Relaxed structures from a DFT study of interstitial H in amorphous In-Ga-Zn oxide (In:Ga:Zn = 1:4:1)

They can include metastable forms and reference structures, such as a clean host or a free molecule. Learned potentials proposed many of the starting structures, and made any amorphous part.

A periodic cell (Ga48HIn12O102Zn12, charge +1), relaxed in r2SCAN:
175
Lattice="12.821 0 0 0 12.821 0 0 0 12.821" pbc="T T T"
O 6.074 4.936 0.136
O 10.863 1.538 0.196
O 11.855 11.345 0.227
Ga 4.448 1.264 0.329
O 6.257 1.855 0.546
O 0.28 7.758 0.491
O 10.444 8.894 0.472
In 3.64 11.178 0.458
Ga 12.676 1.554 0.63
O 8.785 3.757 0.562
O 1.395 4.855 0.579
In 4.544 6.308 0.702
O 2.804 7.402 0.766
O 10.681 6.169 0.854
Zn 7.683 7.328 0.854
Ga 6.938 3.545 0.961
O 7.674 9.284 1.143
O 1.696 10.36 1.188
O 3.425 2.744 1.26
Ga 7.403 0.532 1.388
O 0.73 0.2 1.504
Ga 11.564 7.709 1.558
O 3.803 0.101 1.671
Ga 9.534 5.04 1.744
Ga 9.351 9.677 1.739
O 5.923 7.461 1.826
Ga 1.493 8.597 1.758
Ga 0.109 11.226 1.817
Zn 10.058 2.199 1.935
O 12.763 2.895 1.983
O 4.527 10.146 2.104
Ga 0.549 4.658 2.211
Ga 6.136 9.277 2.228
O 8.288 6.204 2.435
O 12.437 9.223 2.43
Zn 2.338 0.959 2.505
O 8.312 1.69 2.468
O 6.551 12.349 2.643
O 9.44 11.256 2.669
O 6.627 3.812 2.767
O 4.254 5.485 2.789
O 12.508 6.221 2.782
O 10.358 3.923 2.893
Zn 3.545 3.641 3.023
Zn 6.278 5.702 3.016
O 11.054 0.997 3.066
O 10.061 8.481 3.092
O 1.864 8.047 3.52
Ga 12.502 1.966 3.574
O 1.724 4.303 3.557
O 12.205 11.409 3.61
Zn 5.202 0.568 3.714
Ga 7.822 11.502 3.69
O 6.988 9.837 3.818
Ga 3.858 10.432 3.826
Ga 7.571 2.63 3.869
O 3.708 1.904 4.012
Ga 11.369 9.618 4.005
O 1.177 1.044 4.114
In 3.432 6.856 4.141
O 2.075 10.918 4.121
Ga 10.527 12.378 4.077
In 8.758 7.148 4.255
Ga 12.211 6.682 4.513
O 4.405 8.73 4.459
O 6.589 6.616 4.68
Ga 10.365 4.153 4.752
O 10.479 6.069 4.78
O 4.598 11.828 4.78
O 8.804 12.574 4.808
O 6.491 1.579 4.868
O 12.001 3.056 4.992
Ga 0.778 12.205 4.957
O 8.642 3.504 5.068
O 12.26 8.387 5.132
In 1.325 9.325 5.224
Zn 1.216 4.35 5.373
In 6.259 8.752 5.523
O 10.489 10.432 5.466
O 11.67 0.185 5.607
Ga 2.906 1.57 5.649
O 2.705 5.816 5.828
O 8.292 8.351 5.825
O 0.078 5.945 6.176
Ga 6.21 5.804 6.323
O 0.371 10.928 6.315
O 1.926 0.161 6.368
Zn 5.785 2.465 6.417
O 5.127 4.321 6.418
Ga 11.503 1.841 6.465
O 2.324 3.16 6.501
Ga 4.892 12.017 6.58
O 10.518 4.292 6.689
O 2.466 8.387 6.679
In 8.325 0.419 6.778
O 4.392 1.085 6.805
O 7.834 5.332 6.937
O 5.147 9.969 6.942
Ga 11.371 11.506 6.914
O 6.691 12.046 6.914
O 9.783 1.866 7.003
O 5.379 7.303 7.007
In 9.782 9.05 7.035
Ga 8.803 3.53 7.077
Ga 3.483 4.564 7.2
Ga 1.541 6.854 7.222
Ga 11.299 5.81 7.279
Ga 4.104 8.517 7.544
O 7.318 2.398 7.644
H 12.46 3.57 7.573
O 12.676 2.631 7.667
O 9.697 11.959 7.749
O 10.042 7.027 7.856
Ga 1.276 12.4 7.98
O 12.295 12.81 8.143
O 11.305 10 8.164
O 2.554 5.782 8.349
Zn 1.73 2.605 8.422
O 0.383 7.84 8.377
O 8.3 9.66 8.407
Ga 8.6 5.956 8.482
In 6.411 10.775 8.602
O 4.46 11.829 8.669
Zn 4.282 0.988 8.812
O 12.116 5.258 8.822
O 3.569 3.502 8.874
Ga 0.099 9.578 8.887
O 1.504 10.791 8.867
O 8.818 4.177 9.019
O 2.236 0.823 9.165
O 3.803 8.771 9.317
Ga 7.282 3.014 9.45
Ga 9.28 11.263 9.452
Ga 11.557 0.551 9.735
O 7.646 6.896 9.717
O 7.603 12.062 9.71
O 5.649 1.829 9.881
Zn 12.529 6.845 9.906
O 11.095 2.285 10.023
O 1.052 3.597 10.012
Ga 12.042 3.848 9.986
Ga 2.249 5.021 10.021
Ga 8.056 8.669 9.989
In 3.236 10.776 10.035
O 6.162 4.378 10.198
O 6.406 9.431 10.273
Ga 4.574 3.315 10.463
O 10.361 12.283 10.566
O 9.384 9.741 10.732
Ga 4.902 8.553 10.826
O 12.549 9.834 10.787
O 0.109 0.208 10.917
O 8.052 2.105 10.86
O 1.339 6.405 10.854
O 11.014 7.414 10.921
Ga 1.877 0.941 11.067
In 6.854 0.383 11.24
Ga 6.736 5.804 11.252
O 10.927 4.53 11.373
O 3.419 4.568 11.46
Ga 10.944 9.168 11.536
O 3.515 1.957 11.558
In 9.774 2.789 11.638
O 5.348 7.011 11.629
O 2.203 11.903 11.635
O 3.911 9.783 11.744
Ga 0.33 11.368 11.699
Ga 10.168 6.128 11.891
O 8.332 6.37 12.142
O 5.104 12.545 12.199
O 1.094 2.186 12.276
Zn 10.219 12.442 12.53
Ga 1.456 6.551 12.638
Ga 2.444 3.414 12.657
O 8.315 12.691 12.798

A periodic cell (Ga48HIn12O102Zn12, charge +1), relaxed in HSE06:
175
Lattice="12.821 0 0 0 12.821 0 0 0 12.821" pbc="T T T"
O 10.863 1.552 0.197
O 6.071 4.963 0.152
O 11.866 11.353 0.224
Ga 4.45 1.261 0.321
In 3.64 11.173 0.448
O 0.295 7.737 0.498
O 10.455 8.903 0.467
Ga 12.676 1.561 0.631
O 6.249 1.875 0.56
O 8.771 3.771 0.556
O 1.396 4.843 0.59
In 4.556 6.336 0.712
O 2.81 7.391 0.754
O 10.668 6.177 0.856
Zn 7.688 7.33 0.86
Ga 6.929 3.562 0.965
O 7.687 9.285 1.154
O 1.701 10.358 1.195
O 3.44 2.75 1.253
Ga 7.393 0.556 1.389
O 0.716 0.206 1.513
Ga 11.572 7.708 1.547
O 3.772 0.094 1.627
Ga 9.525 5.042 1.742
Ga 9.364 9.668 1.744
O 5.926 7.477 1.829
Ga 1.491 8.595 1.753
Ga 0.114 11.23 1.809
Zn 10.06 2.194 1.951
O 12.744 2.891 1.99
O 4.539 10.16 2.103
Ga 0.546 4.646 2.216
Ga 6.144 9.29 2.224
O 8.295 6.215 2.442
O 12.438 9.214 2.418
Zn 2.337 0.94 2.515
O 8.304 1.708 2.469
O 9.443 11.241 2.678
O 6.56 12.372 2.65
O 6.633 3.832 2.768
O 4.252 5.506 2.8
O 12.512 6.207 2.789
O 10.339 3.928 2.891
Zn 3.542 3.643 3.012
Zn 6.277 5.719 3.024
O 11.046 0.974 3.069
O 10.07 8.478 3.092
O 1.884 8.058 3.51
Ga 12.493 1.945 3.571
O 1.718 4.277 3.554
O 12.211 11.394 3.605
Ga 7.824 11.502 3.677
Zn 5.218 0.576 3.753
O 6.972 9.852 3.818
Ga 3.874 10.434 3.827
Ga 7.57 2.651 3.867
O 3.692 1.888 4.015
Ga 11.381 9.613 3.999
O 1.162 1.028 4.116
In 3.435 6.873 4.141
O 2.095 10.915 4.139
Ga 10.529 12.358 4.084
In 8.77 7.147 4.255
Ga 12.205 6.68 4.511
O 4.413 8.732 4.463
O 6.606 6.618 4.691
Ga 10.359 4.149 4.75
O 10.478 6.066 4.778
O 4.609 11.824 4.792
O 8.802 12.551 4.815
O 6.488 1.613 4.87
O 11.963 3.03 4.976
Ga 0.784 12.196 4.961
O 8.638 3.513 5.071
O 12.286 8.387 5.109
In 1.337 9.325 5.217
Zn 1.257 4.38 5.374
In 6.266 8.748 5.516
O 10.502 10.42 5.465
O 11.662 0.17 5.611
Ga 2.908 1.569 5.66
O 2.714 5.832 5.821
O 8.3 8.37 5.798
O 0.079 5.953 6.174
Ga 6.21 5.81 6.328
O 0.378 10.923 6.307
O 1.917 0.169 6.375
Ga 11.488 1.836 6.442
Zn 5.791 2.469 6.439
O 5.125 4.334 6.446
O 2.334 3.165 6.508
Ga 4.903 12.017 6.587
O 10.515 4.292 6.685
O 2.468 8.394 6.677
In 8.344 0.405 6.775
O 4.39 1.081 6.812
O 7.825 5.332 6.946
O 5.172 9.973 6.939
Ga 11.378 11.496 6.912
O 9.773 1.862 6.988
O 5.381 7.315 6.996
In 9.77 9.055 7.03
O 6.689 12.082 6.954
Ga 8.801 3.531 7.078
Ga 3.48 4.574 7.21
Ga 1.537 6.868 7.226
Ga 11.296 5.805 7.275
Ga 4.112 8.531 7.532
O 12.665 2.618 7.64
H 12.42 3.549 7.573
O 7.324 2.404 7.655
O 10.036 7.025 7.831
O 9.7 11.951 7.754
Ga 1.272 12.402 7.984
O 11.307 9.985 8.141
O 12.294 12.789 8.154
O 2.534 5.782 8.34
Zn 1.712 2.604 8.418
O 0.392 7.845 8.39
O 8.293 9.662 8.392
Ga 8.603 5.955 8.477
In 6.415 10.782 8.607
O 4.455 11.81 8.672
Zn 4.283 0.964 8.824
O 12.09 5.255 8.824
O 3.545 3.539 8.898
Ga 0.092 9.58 8.883
O 1.499 10.79 8.863
O 8.814 4.181 9.012
O 2.233 0.825 9.165
O 3.811 8.775 9.305
Ga 7.285 3.019 9.454
Ga 9.28 11.264 9.457
Ga 11.556 0.552 9.736
O 7.661 6.896 9.717
O 7.603 12.04 9.737
O 5.643 1.836 9.877
Zn 12.542 6.832 9.909
O 11.088 2.28 10.032
O 1.029 3.593 10
Ga 12.023 3.848 9.989
Ga 2.252 4.993 10.01
Ga 8.052 8.669 9.967
In 3.223 10.761 10.024
O 6.168 4.371 10.224
O 6.404 9.424 10.251
Ga 4.572 3.312 10.465
O 10.364 12.281 10.565
O 9.39 9.725 10.705
Ga 4.904 8.557 10.816
O 12.535 9.838 10.778
O 0.111 0.211 10.912
O 8.054 2.103 10.858
O 1.343 6.371 10.86
O 11.021 7.401 10.929
Ga 1.88 0.933 11.07
In 6.867 0.383 11.245
Ga 6.731 5.81 11.259
O 10.905 4.523 11.372
O 3.411 4.545 11.458
Ga 10.938 9.155 11.523
O 3.515 1.94 11.556
In 9.767 2.788 11.646
O 5.347 7.022 11.627
O 2.195 11.889 11.618
O 3.924 9.801 11.727
Ga 0.319 11.37 11.686
Ga 10.161 6.124 11.894
O 8.328 6.375 12.139
O 5.135 12.553 12.206
O 1.102 2.178 12.282
Zn 10.221 12.458 12.527
Ga 1.465 6.531 12.64
Ga 2.447 3.407 12.662
O 8.312 12.713 12.809

A periodic cell (Ga48HIn12O102Zn12, charge -1), relaxed in r2SCAN:
175
Lattice="12.821 0 0 0 12.821 0 0 0 12.821" pbc="T T T"
O 10.842 1.567 0.146
O 6.086 4.991 0.205
O 11.872 11.411 0.236
Ga 4.47 1.313 0.338
In 3.652 11.251 0.449
O 0.321 7.774 0.481
O 10.518 8.995 0.486
Ga 12.655 1.574 0.592
O 6.247 1.941 0.584
O 8.756 3.82 0.603
O 1.441 4.881 0.629
O 2.827 7.436 0.72
In 4.552 6.334 0.77
O 10.579 6.297 0.92
Zn 7.639 7.339 0.906
Ga 6.931 3.602 1.023
O 7.73 9.302 1.137
O 1.745 10.401 1.208
Ga 7.407 0.567 1.273
O 3.424 2.759 1.287
O 0.729 0.238 1.492
Ga 11.614 7.772 1.545
O 3.82 0.155 1.71
Ga 9.401 9.765 1.719
Ga 9.493 5.094 1.776
Ga 1.568 8.615 1.757
Ga 0.145 11.257 1.81
Zn 10.053 2.257 1.883
O 12.68 2.937 1.931
O 5.921 7.524 1.923
O 4.536 10.149 2.052
Ga 0.544 4.666 2.219
Ga 6.176 9.369 2.173
O 8.312 1.692 2.418
O 12.537 9.258 2.425
Zn 2.317 1.041 2.479
O 6.577 12.349 2.507
O 8.231 6.24 2.575
O 9.44 11.344 2.633
O 6.644 3.872 2.837
O 4.232 5.509 2.787
O 12.565 6.263 2.77
O 10.335 3.97 2.895
O 11.033 1.062 3.054
Zn 3.512 3.694 3.064
O 10.17 8.579 3.07
Zn 6.249 5.742 3.174
Zn 5.173 0.645 3.503
O 2.023 8.098 3.507
Ga 12.49 2.041 3.557
O 1.632 4.163 3.582
O 12.179 11.448 3.598
Ga 7.811 11.592 3.632
Ga 3.837 10.557 3.726
Ga 7.572 2.598 3.847
O 7.047 9.88 3.766
O 3.69 1.946 4.001
Ga 11.524 9.651 4.038
O 1.143 1.083 4.065
O 2.072 11.016 4.108
Ga 10.523 12.449 4.062
In 3.617 6.944 4.242
In 8.96 7.278 4.2
Ga 12.31 6.704 4.514
O 4.756 11.895 4.537
O 4.304 8.98 4.623
O 6.478 1.508 4.78
Ga 10.353 4.163 4.751
O 10.559 6.098 4.757
O 8.802 12.548 4.831
O 5.881 6.734 4.86
O 11.955 3.068 4.995
O 8.626 3.482 5.04
Ga 0.741 12.269 4.959
O 12.461 8.413 5.108
In 1.559 9.363 5.281
Zn 1.259 4.395 5.429
In 6.256 8.869 5.432
O 10.523 10.326 5.492
O 11.659 0.182 5.617
Ga 2.886 1.649 5.639
O 2.657 5.874 5.771
O 8.238 8.255 5.78
O 5.034 4.16 6.227
O 0.04 5.942 6.181
Zn 5.75 2.4 6.328
O 0.426 10.935 6.301
O 1.808 0.307 6.355
Ga 6.02 5.701 6.415
Ga 4.759 12.067 6.357
Ga 11.511 1.892 6.508
O 2.37 3.214 6.507
O 10.42 4.292 6.661
In 8.237 0.315 6.823
O 4.36 1.067 6.799
O 7.732 5.374 6.819
O 2.497 8.35 6.838
O 6.549 11.86 6.815
O 9.745 1.795 6.95
H 3.674 11.103 6.905
Ga 11.373 11.466 6.905
Ga 8.755 3.433 7.018
In 9.757 8.998 7.036
Ga 3.551 4.766 7.248
Ga 1.414 6.882 7.245
Ga 11.282 5.75 7.271
O 5.563 9.146 7.326
O 7.271 2.288 7.592
O 4.762 6.384 7.6
O 12.656 2.564 7.739
O 9.669 11.888 7.701
O 9.991 6.98 7.784
Ga 4.122 8.11 7.788
Ga 1.287 12.345 7.935
O 11.282 9.965 8.169
O 12.294 12.643 8.179
Zn 1.778 2.555 8.276
O 2.194 5.631 8.296
Ga 8.533 5.917 8.382
O 0.281 7.81 8.449
O 8.326 9.601 8.43
In 6.346 10.674 8.598
Zn 4.318 0.813 8.815
O 3.59 3.656 8.918
O 8.712 4.124 8.884
O 11.965 5.234 8.863
Ga 0.07 9.559 8.92
O 1.502 10.748 8.872
O 2.281 0.772 9.123
Ga 12.147 3.495 9.313
O 4.674 11.783 9.251
Ga 7.252 2.955 9.427
Ga 9.281 11.183 9.414
O 3.742 8.653 9.485
O 7.626 12.054 9.566
Ga 11.534 0.492 9.702
O 7.655 6.832 9.699
O 5.642 1.818 9.832
O 11.01 2.215 9.943
O 1.072 3.405 9.953
Ga 2.205 4.88 9.991
Zn 12.482 6.707 9.979
Ga 8.062 8.604 10.014
In 3.181 10.687 10.1
O 6.196 4.327 10.287
O 6.453 9.398 10.37
Ga 4.574 3.307 10.463
O 10.38 12.188 10.54
O 8.067 2.058 10.824
O 9.366 9.711 10.754
O 12.551 9.874 10.807
O 0.097 0.268 10.909
O 1.323 6.288 10.859
Ga 4.927 8.569 10.929
Ga 1.878 0.996 11.008
O 11.012 7.431 10.973
In 6.832 0.31 11.121
Ga 6.728 5.803 11.283
O 10.794 4.592 11.358
O 3.403 4.544 11.481
Ga 10.95 9.187 11.527
O 3.552 1.939 11.552
In 9.782 2.869 11.555
O 2.188 11.938 11.644
O 5.366 7.015 11.703
Ga 0.322 11.428 11.694
O 3.919 9.781 11.842
Ga 10.116 6.144 11.918
O 8.283 6.478 12.166
O 1.143 2.182 12.309
O 5.208 12.581 12.327
Zn 10.217 12.481 12.482
Ga 1.482 6.549 12.62
Ga 2.451 3.436 12.686
O 8.305 12.678 12.706

A periodic cell (Ga48HIn12O102Zn12, charge -1), relaxed in HSE06:
175
Lattice="12.821 0 0 0 12.821 0 0 0 12.821" pbc="T T T"
O 10.846 1.583 0.145
O 6.071 5.005 0.213
O 11.885 11.423 0.236
Ga 4.47 1.307 0.331
In 3.655 11.245 0.445
O 0.331 7.759 0.494
O 10.526 9.012 0.48
Ga 12.658 1.582 0.596
O 6.236 1.954 0.602
O 8.742 3.832 0.605
O 1.436 4.869 0.633
O 2.827 7.425 0.719
In 4.562 6.362 0.783
O 10.559 6.312 0.927
Zn 7.646 7.346 0.916
Ga 6.921 3.616 1.024
O 7.738 9.306 1.153
O 1.752 10.399 1.222
Ga 7.402 0.586 1.279
O 3.417 2.754 1.282
O 0.724 0.247 1.498
Ga 11.615 7.778 1.536
O 3.808 0.147 1.683
Ga 9.41 9.761 1.723
Ga 9.482 5.097 1.777
Ga 1.564 8.613 1.763
Ga 0.153 11.263 1.805
Zn 10.055 2.258 1.893
O 12.676 2.932 1.944
O 5.926 7.536 1.926
O 4.548 10.163 2.052
Ga 0.541 4.659 2.222
Ga 6.182 9.377 2.18
O 8.308 1.709 2.42
O 12.537 9.252 2.418
Zn 2.32 1.035 2.483
O 6.59 12.364 2.513
O 8.238 6.25 2.588
O 9.444 11.329 2.647
O 6.65 3.889 2.835
O 4.231 5.525 2.79
O 12.564 6.251 2.774
O 10.323 3.977 2.894
O 11.029 1.042 3.048
Zn 3.505 3.697 3.049
O 10.181 8.577 3.065
Zn 6.248 5.754 3.18
Zn 5.175 0.646 3.518
O 2.034 8.1 3.508
Ga 12.482 2.016 3.558
O 1.633 4.167 3.581
O 12.185 11.437 3.593
Ga 7.814 11.59 3.63
Ga 3.848 10.547 3.732
Ga 7.569 2.615 3.845
O 7.034 9.892 3.774
O 3.67 1.935 4
Ga 11.53 9.651 4.034
O 1.131 1.064 4.07
O 2.088 11.002 4.128
Ga 10.525 12.437 4.064
In 3.619 6.948 4.243
In 8.992 7.275 4.197
Ga 12.314 6.702 4.511
O 4.761 11.889 4.539
O 4.326 8.966 4.606
Ga 10.349 4.154 4.75
O 6.468 1.537 4.77
O 10.57 6.09 4.76
O 8.803 12.536 4.834
O 5.875 6.728 4.872
O 11.923 3.039 4.985
O 8.622 3.486 5.045
Ga 0.748 12.256 4.965
O 12.471 8.411 5.087
In 1.554 9.358 5.278
Zn 1.307 4.421 5.428
In 6.265 8.847 5.423
O 10.528 10.312 5.493
O 11.652 0.168 5.617
Ga 2.885 1.644 5.646
O 2.68 5.882 5.775
O 8.251 8.26 5.75
O 0.05 5.954 6.181
Zn 5.756 2.398 6.343
O 5.037 4.163 6.261
O 0.423 10.926 6.291
O 1.809 0.299 6.36
Ga 6.016 5.704 6.427
Ga 4.771 12.073 6.355
Ga 11.503 1.881 6.495
O 2.374 3.21 6.51
O 10.417 4.292 6.656
In 8.256 0.309 6.818
O 4.358 1.066 6.798
O 7.724 5.384 6.826
O 2.495 8.349 6.828
O 6.554 11.895 6.84
O 9.74 1.793 6.941
H 3.688 11.103 6.909
Ga 11.376 11.454 6.902
Ga 8.755 3.431 7.019
In 9.748 8.999 7.032
Ga 3.559 4.776 7.264
Ga 11.283 5.747 7.26
Ga 1.415 6.89 7.261
O 5.565 9.162 7.302
O 7.279 2.284 7.599
O 4.763 6.402 7.603
O 12.643 2.544 7.732
O 9.672 11.888 7.711
O 9.991 6.979 7.762
Ga 4.127 8.128 7.776
Ga 1.286 12.351 7.944
O 11.287 9.95 8.148
O 12.293 12.63 8.181
Zn 1.772 2.557 8.275
O 2.193 5.633 8.296
Ga 8.538 5.917 8.377
O 8.321 9.606 8.413
O 0.294 7.814 8.468
In 6.341 10.681 8.594
Zn 4.323 0.804 8.821
O 3.587 3.668 8.923
O 8.703 4.125 8.873
O 11.95 5.227 8.855
Ga 0.066 9.563 8.919
O 1.499 10.75 8.873
O 2.279 0.774 9.127
O 4.662 11.768 9.24
Ga 12.143 3.487 9.291
Ga 7.251 2.958 9.43
Ga 9.271 11.189 9.419
O 3.749 8.665 9.474
O 7.614 12.033 9.594
Ga 11.534 0.491 9.698
O 7.678 6.831 9.702
O 5.641 1.825 9.836
O 11.015 2.214 9.948
O 1.06 3.411 9.936
Ga 2.199 4.874 9.99
Zn 12.479 6.693 9.98
Ga 8.055 8.607 9.987
In 3.177 10.685 10.093
O 6.197 4.325 10.303
O 6.446 9.388 10.343
Ga 4.571 3.307 10.461
O 10.376 12.194 10.537
O 9.367 9.7 10.727
O 8.07 2.063 10.824
O 12.534 9.878 10.8
O 0.1 0.26 10.896
O 1.317 6.272 10.87
Ga 4.925 8.574 10.92
Ga 1.88 0.983 11.011
O 11.011 7.422 10.985
In 6.847 0.315 11.13
Ga 6.717 5.806 11.292
O 10.762 4.594 11.369
O 3.39 4.524 11.473
Ga 10.94 9.178 11.515
O 3.549 1.926 11.552
In 9.783 2.867 11.553
O 2.179 11.925 11.637
O 5.362 7.025 11.704
Ga 0.313 11.427 11.683
O 3.926 9.795 11.829
Ga 10.099 6.146 11.926
O 8.269 6.475 12.173
O 1.139 2.176 12.3
O 5.226 12.588 12.323
Zn 10.221 12.5 12.477
Ga 1.485 6.535 12.627
Ga 2.447 3.426 12.684
O 8.306 12.702 12.717

A periodic cell (Ga48In12O102Zn12), relaxed in r2SCAN:
174
Lattice="12.821 0 0 0 12.821 0 0 0 12.821" pbc="T T T"
O 10.839 1.575 0.19
O 6.05 4.974 0.224
Ga 4.453 1.29 0.341
O 11.881 11.436 0.254
In 3.612 11.234 0.445
O 0.29 7.762 0.513
O 10.502 9.023 0.493
O 6.248 1.893 0.598
O 8.724 3.808 0.636
Ga 12.651 1.571 0.652
O 1.471 4.887 0.655
O 2.815 7.47 0.713
In 4.524 6.336 0.789
Zn 7.607 7.344 0.939
Ga 6.896 3.579 1.043
O 10.525 6.326 0.958
O 7.69 9.313 1.149
O 1.714 10.385 1.187
O 3.445 2.754 1.293
Ga 7.393 0.554 1.378
O 0.726 0.244 1.572
Ga 11.578 7.788 1.565
O 3.799 0.123 1.689
Ga 9.365 9.777 1.714
Ga 9.465 5.088 1.8
Ga 1.533 8.61 1.775
Ga 0.132 11.253 1.834
Zn 10.046 2.259 1.924
O 5.884 7.538 1.934
O 12.707 2.941 1.975
O 4.522 10.212 2.11
Ga 0.577 4.665 2.249
Ga 6.141 9.375 2.197
Zn 2.337 1.014 2.522
O 8.317 1.676 2.491
O 12.509 9.264 2.452
O 8.183 6.218 2.598
O 9.427 11.349 2.638
O 6.54 12.364 2.639
O 4.223 5.498 2.798
O 12.555 6.237 2.789
O 6.588 3.817 2.863
O 10.319 3.968 2.914
O 11.067 1.083 3.079
Zn 3.541 3.659 3.072
O 10.126 8.584 3.071
Zn 6.23 5.708 3.187
O 1.976 8.06 3.52
Ga 12.528 2.048 3.598
O 1.671 4.147 3.607
O 12.154 11.447 3.621
Zn 5.183 0.57 3.696
Ga 7.842 11.569 3.683
O 7.033 9.883 3.788
Ga 3.804 10.535 3.801
Ga 7.553 2.588 3.897
O 3.714 1.886 4.014
Ga 11.459 9.659 4.053
O 2.022 10.971 4.096
Ga 10.545 12.478 4.079
O 1.175 1.086 4.17
In 8.928 7.272 4.208
In 3.586 6.914 4.25
Ga 12.273 6.681 4.522
O 4.298 8.927 4.596
Ga 10.339 4.163 4.768
O 10.523 6.091 4.764
O 4.58 11.852 4.833
O 8.836 12.567 4.842
O 6.517 1.484 4.899
O 5.895 6.718 4.863
O 11.969 3.089 5.019
Ga 0.739 12.229 4.996
O 8.606 3.499 5.071
O 12.365 8.392 5.116
In 1.455 9.317 5.258
Zn 1.24 4.386 5.445
In 6.242 8.838 5.421
O 10.466 10.332 5.516
Ga 2.834 1.61 5.629
O 11.668 0.196 5.651
O 2.645 5.863 5.808
O 8.212 8.228 5.811
O 5.026 4.196 6.224
O 0.03 5.943 6.197
O 0.354 10.889 6.286
O 1.932 0.144 6.391
Zn 5.76 2.465 6.384
Ga 6.032 5.72 6.433
Ga 11.519 1.914 6.527
O 2.352 3.183 6.497
Ga 4.881 12.202 6.594
O 10.424 4.299 6.68
In 8.278 0.371 6.808
O 4.354 1.152 6.845
O 2.45 8.358 6.822
O 6.662 11.859 6.817
O 7.727 5.359 6.878
Ga 11.343 11.464 6.928
O 9.757 1.834 6.975
In 9.753 8.975 7.047
Ga 8.752 3.469 7.054
O 5.413 9.306 7.226
Ga 3.552 4.769 7.257
Ga 11.283 5.752 7.3
Ga 1.402 6.871 7.271
O 7.278 2.31 7.64
O 4.774 6.438 7.595
Ga 4.085 8.141 7.746
O 12.673 2.549 7.769
O 9.991 6.976 7.823
O 9.655 11.93 7.761
Ga 1.26 12.391 7.999
O 11.255 9.965 8.187
O 12.27 12.645 8.207
Zn 1.795 2.597 8.297
O 2.219 5.635 8.33
Ga 8.538 5.918 8.433
O 8.315 9.588 8.434
O 0.266 7.803 8.469
O 4.438 11.731 8.511
In 6.389 10.637 8.567
Zn 4.266 0.948 8.854
O 3.615 3.605 8.89
O 8.732 4.131 8.937
O 11.984 5.228 8.883
Ga 0.049 9.557 8.921
O 1.48 10.753 8.854
O 2.271 0.79 9.164
Ga 12.153 3.49 9.334
O 3.716 8.681 9.449
Ga 7.265 2.962 9.465
Ga 9.24 11.211 9.454
Ga 11.5 0.496 9.731
O 7.639 6.836 9.731
O 7.54 12.014 9.65
O 5.64 1.798 9.884
O 11.008 2.229 9.977
O 1.078 3.41 9.984
Ga 2.169 4.911 10.03
Zn 12.438 6.718 10.007
Ga 8.05 8.604 10.033
In 3.199 10.728 10
O 6.189 4.324 10.306
O 6.403 9.375 10.31
Ga 4.563 3.323 10.478
O 10.321 12.227 10.584
O 9.327 9.733 10.774
O 12.523 9.882 10.808
O 0.078 0.262 10.919
O 8.084 2.067 10.861
O 1.285 6.311 10.885
Ga 4.886 8.547 10.901
Ga 1.844 1.014 11.04
O 10.961 7.447 10.982
In 6.875 0.35 11.221
Ga 6.705 5.801 11.312
O 10.792 4.62 11.409
O 3.388 4.559 11.474
Ga 10.922 9.204 11.532
O 3.525 1.963 11.564
In 9.796 2.89 11.598
O 2.191 11.935 11.6
O 5.331 7.015 11.71
O 3.955 9.869 11.747
Ga 0.321 11.42 11.698
Ga 10.084 6.163 11.952
O 8.247 6.479 12.199
O 5.136 12.575 12.233
O 1.126 2.179 12.352
Zn 10.211 12.494 12.537
Ga 1.462 6.554 12.646
Ga 2.456 3.43 12.7
O 8.291 12.661 12.806
